Relaxed point defects in SnS (Cmcm)

Each is one defect in a periodic cell, named by the atoms that it adds and removes. Nearby atoms may have rearranged, and its site needn't be the most stable one. Unless it was free, the lattice is the bulk crystal's, which may come from another functional.

One interstitial B atom (BS24Sn24, charge -1), loosely relaxed in r2SCAN+rVV10:
49
Lattice="0 -11.5654 0 -6.0932 -5.7827 8.126 -6.0932 -5.7827 -8.126" pbc="T T T"
Sn -6.376 -15.94 -7.131
S -5.899 -13.451 -6.987
Sn -7.787 -12.96 -5.152
S -6.195 -9.733 -5.165
Sn -5.955 -7.151 -5.238
S -8.143 -15.479 -5.122
Sn -3.857 -12.903 -5.136
S -4.098 -3.898 -4.975
Sn -6.246 -15.922 -3.068
S -6.11 -13.352 -3.057
Sn -8.336 -10.176 -3.073
Sn -4.16 -10.238 -3.052
S -4.404 -7.611 -3.138
B -2.895 -6.638 -3.146
Sn -2.383 -4.319 -3.084
S -8.083 -19.208 -3.02
Sn -1.599 -7.085 -1.312
Sn -9.914 -18.8 -1.067
Sn -7.927 -12.974 -1.066
S -2.092 -9.633 -1.145
S -4.171 -15.512 -1.05
Sn -3.794 -12.913 -1.043
S -8.095 -15.503 -0.944
S -10.098 -9.779 -0.931
S -6.173 -9.733 -0.93
Sn -5.983 -7.194 -0.863
Sn -6.218 -15.907 0.937
S -1.984 -13.381 0.909
Sn -10.379 -15.916 1.003
Sn -8.348 -10.174 1.009
Sn -4.326 -10.161 1.038
S -4.064 -7.601 0.982
Sn -2.171 -4.431 0.996
S -8.042 -19.183 1.105
S -10.039 -13.364 1.188
S -6.13 -13.355 1.159
Sn -5.811 -7.216 3.016
S -3.996 -3.972 3.003
Sn -7.833 -13.148 3.135
Sn -3.744 -12.993 3.056
S -6.064 -9.791 3.11
S -8.15 -15.638 3.235
Sn -6.381 -16.079 5.138
S -5.77 -13.439 5.077
Sn -4.27 -10.188 5.078
S -3.983 -7.646 5.112
S -8.113 -18.717 5.174
Sn -5.911 -7.212 7.039
S -6.035 -9.778 7.148

One interstitial B atom (BS24Sn24, charge -3), relaxed in r2SCAN+rVV10:
49
Lattice="0 -11.5654 0 -6.0932 -5.7827 8.126 -6.0932 -5.7827 -8.126" pbc="T T T"
S -6.028 -13.369 -7.116
Sn -6.231 -15.902 -7.006
S -8.172 -15.459 -5.15
Sn -7.823 -12.927 -5.175
Sn -5.968 -7.133 -5.065
Sn -3.857 -12.974 -4.983
S -6.009 -9.699 -4.971
S -3.988 -4.036 -4.937
S -8.105 -19.14 -3.096
Sn -4.228 -10.261 -3.128
Sn -6.179 -15.86 -2.983
S -6.096 -13.287 -3.034
Sn -8.278 -10.116 -2.984
S -4.413 -6.848 -2.936
Sn -2.187 -7.788 -1.718
S -4.14 -15.478 -1.052
S -5.997 -9.678 -1.131
Sn -10.053 -18.735 -1.039
Sn -7.932 -12.934 -0.998
Sn -3.769 -12.865 -1.033
S -8.129 -15.477 -0.915
S -10.066 -9.722 -0.911
Sn -6.025 -7.136 -0.923
S -2.01 -10.229 -0.722
Sn -6.263 -15.957 0.95
S -4.077 -7.513 0.943
Sn -2.333 -4.443 0.948
S -1.957 -1.939 0.948
Sn -10.333 -15.989 1.03
Sn -4.182 -10.08 1.065
S -10.043 -13.414 1.178
Sn -8.248 -10.118 1.182
S -8.029 -19.115 1.311
S -6.232 -13.435 1.253
S -8.234 -16.147 2.801
Sn -8.129 -12.834 3.024
Sn -5.924 -7.159 3.007
S -4.02 -3.986 3.033
Sn -3.891 -12.985 3.109
S -6.101 -9.735 3.199
B -8.409 -14.838 4.121
Sn -6.371 -15.795 5.086
Sn -8.276 -10.238 5.074
Sn -4.266 -10.105 5.122
S -8.096 -19.128 5.176
S -5.671 -13.213 5.154
S -3.943 -7.566 5.181
S -6.063 -9.701 7.062
Sn -5.861 -7.163 7.094

One interstitial B atom (BS24Sn24, charge -2, atomic moments summing to 0.6 μB), loosely relaxed in r2SCAN+rVV10:
49
Lattice="0 -11.5654 0 -6.0932 -5.7827 8.126 -6.0932 -5.7827 -8.126" pbc="T T T"
S -5.999 -13.367 -7.084
Sn -6.242 -15.908 -6.988
S -8.179 -15.454 -5.134
Sn -7.826 -12.921 -5.145
Sn -5.97 -7.154 -5.081
Sn -3.862 -12.962 -5.02
S -6.019 -9.726 -4.977
S -3.989 -4.004 -4.933
S -8.12 -19.14 -3.077
Sn -4.24 -10.21 -3.091
Sn -6.241 -15.885 -2.985
S -6.118 -13.328 -3.03
Sn -8.286 -10.111 -2.989
S -4.376 -6.969 -2.972
Sn -2.148 -7.736 -1.649
S -6.021 -9.701 -1.098
Sn -10.062 -18.744 -1.027
S -4.154 -15.473 -1.047
Sn -7.942 -12.919 -1.017
Sn -3.742 -12.881 -1.02
S -8.14 -15.467 -0.924
S -10.108 -9.735 -0.934
Sn -6.027 -7.151 -0.947
S -2.001 -10.192 -0.728
Sn -6.261 -15.938 0.92
S -4.088 -7.519 0.945
Sn -10.345 -15.958 1.013
Sn -2.344 -4.459 0.959
S -1.986 -1.937 0.955
Sn -4.199 -10.085 1.07
S -10.038 -13.399 1.194
S -6.201 -13.415 1.219
Sn -8.271 -10.116 1.184
S -8.047 -19.102 1.275
S -8.199 -16.143 2.812
Sn -8.059 -12.798 3.001
Sn -5.921 -7.151 2.995
S -4.039 -3.994 3.047
Sn -3.891 -12.99 3.093
S -6.111 -9.714 3.193
B -8.323 -14.817 4.066
Sn -6.283 -15.809 5.137
S -5.718 -13.232 5.145
Sn -8.281 -10.21 5.074
Sn -4.271 -10.122 5.114
S -8.071 -19.128 5.184
S -3.952 -7.587 5.17
S -6.052 -9.713 7.096
Sn -5.872 -7.176 7.077

One interstitial B atom (BS24Sn24, atomic moments summing to 0.5 μB), loosely relaxed in r2SCAN+rVV10:
49
Lattice="0 -11.5654 0 -6.0932 -5.7827 8.126 -6.0932 -5.7827 -8.126" pbc="T T T"
Sn -6.408 -15.933 -7.158
S -6.117 -13.334 -7.139
Sn -4.111 -13.174 -5.269
S -8.182 -15.519 -5.104
Sn -7.929 -12.953 -5.068
Sn -5.759 -7.167 -5.08
S -6.096 -9.811 -5.022
S -3.98 -4.279 -5.046
Sn -6.353 -15.942 -3.068
S -6.052 -13.364 -3.132
Sn -8.452 -10.164 -3.065
S -3.955 -7.625 -3.114
S -8.094 -19.177 -3.047
Sn -4.419 -10.139 -3.021
S -6.111 -9.756 -1.063
S -4.073 -3.971 -1.07
Sn -9.822 -18.712 -1.014
S -8.111 -15.529 -1.031
Sn -7.813 -12.979 -1
S -10.182 -9.707 -0.982
S -2.042 -9.722 -1.022
Sn -5.835 -7.203 -0.984
Sn -1.761 -7.13 -1.045
Sn -3.882 -12.966 -0.896
Sn -6.205 -15.929 0.892
S -8.092 -19.188 1.022
Sn -10.428 -15.976 1.014
S -6 -13.391 0.964
S -2.014 -13.36 1.014
Sn -8.373 -10.203 1.016
S -4.046 -7.613 0.986
Sn -2.302 -4.354 0.961
S -10.089 -13.42 1.053
Sn -4.31 -10.146 1.067
Sn -3.789 -12.935 3.048
S -4.098 -3.917 3.02
S -6.14 -9.705 3.074
Sn -5.856 -7.135 3.059
S -8.173 -15.872 3.161
Sn -7.979 -12.929 3.285
B -8.969 -17.332 4.035
S -8.165 -18.734 4.977
Sn -8.251 -10.244 4.975
S -6.08 -13.362 5.113
Sn -4.357 -10.144 5.107
S -4.026 -7.584 5.095
Sn -6.252 -15.938 5.202
S -6.104 -9.7 7.147
Sn -5.738 -7.128 7.161

One interstitial B atom (BS24Sn24, charge +2, atomic moments summing to 0.5 μB), loosely relaxed in r2SCAN+rVV10:
49
Lattice="0 -11.5654 0 -6.0932 -5.7827 8.126 -6.0932 -5.7827 -8.126" pbc="T T T"
Sn -6.418 -15.977 -7.117
S -6.04 -13.379 -7.058
Sn -4.115 -13.06 -5.416
S -8.185 -15.514 -5.096
Sn -5.793 -7.199 -5.091
Sn -7.949 -12.948 -5.013
S -6.09 -9.782 -5.037
S -4.009 -3.954 -5.047
S -8.077 -19.2 -3.052
Sn -6.39 -15.932 -3.066
S -6.035 -13.369 -3.132
Sn -8.458 -10.191 -3.07
S -3.943 -7.713 -3.056
Sn -4.507 -10.176 -3.033
Sn -9.828 -18.701 -1.083
S -6.094 -9.773 -1.067
Sn -1.791 -7.164 -1.116
S -8.12 -15.521 -1.02
Sn -7.8 -12.967 -0.994
S -10.184 -9.697 -0.996
S -2.023 -9.717 -0.972
Sn -5.8 -7.204 -1.031
S -4.074 -3.946 -1.038
Sn -3.862 -12.957 -0.902
Sn -6.219 -15.978 0.89
Sn -10.393 -15.936 0.947
S -8.152 -19.189 1
S -1.995 -13.383 1.031
Sn -8.402 -10.192 1.013
S -4.034 -7.625 0.991
Sn -2.302 -4.384 0.997
S -10.061 -13.408 1.06
S -6.078 -13.429 1.063
Sn -4.292 -10.163 1.073
Sn -3.772 -12.942 3.044
Sn -5.803 -7.148 3.042
S -4.102 -3.929 3.034
S -6.149 -9.712 3.08
S -8.185 -15.968 3.17
Sn -7.891 -12.912 3.184
B -8.993 -17.365 4.088
Sn -8.299 -10.15 4.971
S -8.16 -18.683 5.071
S -6.095 -13.396 5.065
Sn -4.352 -10.168 5.089
S -4.007 -7.614 5.09
Sn -6.237 -15.967 5.206
S -6.108 -9.681 7.134
Sn -5.707 -7.13 7.181
